Relaxed structures: Im-3m Li(110) on Im-3m V(110)

3 cells of Li(110) on 4 of V(110), with [1-1-1] along [001]; the film is strained by −1.0% and −1.0% in the plane and +0.6% along its normal. The learned potential PET-MAD placed the film on the substrate, for up to three pairs of terminations. DFT then relaxed up to 6 Å on each side of the interface, with the rest of the substrate held and the rest of the film rigid, and the same atoms of each slab alone.

The interface (Li15V24), relaxed in r2SCAN+rVV10:
39
Lattice="1.7199 2.4322 0 -6.8794 4.8645 0 0 0 35.84" pbc="T T F"
V -2.577 3.636 6.702
V 0.002 3.636 6.702
V -6.017 6.069 6.702
V -3.437 6.069 6.702
V -0.859 2.423 8.668
V -4.299 4.855 8.668
V -1.719 4.855 8.668
V -5.159 7.288 8.668
V 0.859 1.214 10.802
V -2.581 3.647 10.802
V -0.001 3.647 10.802
V -3.441 6.079 10.802
V -0.006 0.007 12.86
V -0.861 2.432 12.859
V -4.301 4.865 12.863
V -1.716 4.857 12.86
V -2.598 3.64 14.926
V -0.002 3.647 14.92
V -6.005 6.086 14.925
V -3.441 6.08 14.927
V -0.002 0.047 16.945
V -0.863 2.428 16.938
V -1.722 4.811 16.944
V -4.303 4.865 16.931
Li -0.012 3.643 19.422
Li -3.253 3.805 19.43
Li -5.372 5.912 19.43
Li -3.453 6.075 21.913
Li -0.049 1.186 21.979
Li -1.697 3.665 21.979
Li -3.453 3.631 24.349
Li -0.013 3.631 24.349
Li -5.173 6.063 24.349
Li -0.013 1.185 26.775
Li -1.733 3.618 26.775
Li -3.453 6.05 26.775
Li -3.455 3.632 29.146
Li -0.015 3.632 29.146
Li -5.175 6.064 29.146

The strained slab of Im-3m Li(110) alone (Li15), relaxed in r2SCAN+rVV10:
15
Lattice="1.7199 2.4322 0 -6.8794 4.8645 0 0 0 23.04" pbc="T T F"
Li -3.453 3.63 6.726
Li -0.013 3.63 6.726
Li -5.172 6.063 6.726
Li -0.01 1.187 9.096
Li -1.73 3.619 9.096
Li -3.45 6.051 9.096
Li -3.45 3.628 11.517
Li -0.01 3.628 11.517
Li -5.17 6.06 11.517
Li -0.01 1.182 13.943
Li -1.73 3.615 13.943
Li -3.45 6.047 13.943
Li -3.452 3.629 16.314
Li -0.012 3.629 16.314
Li -5.172 6.061 16.314
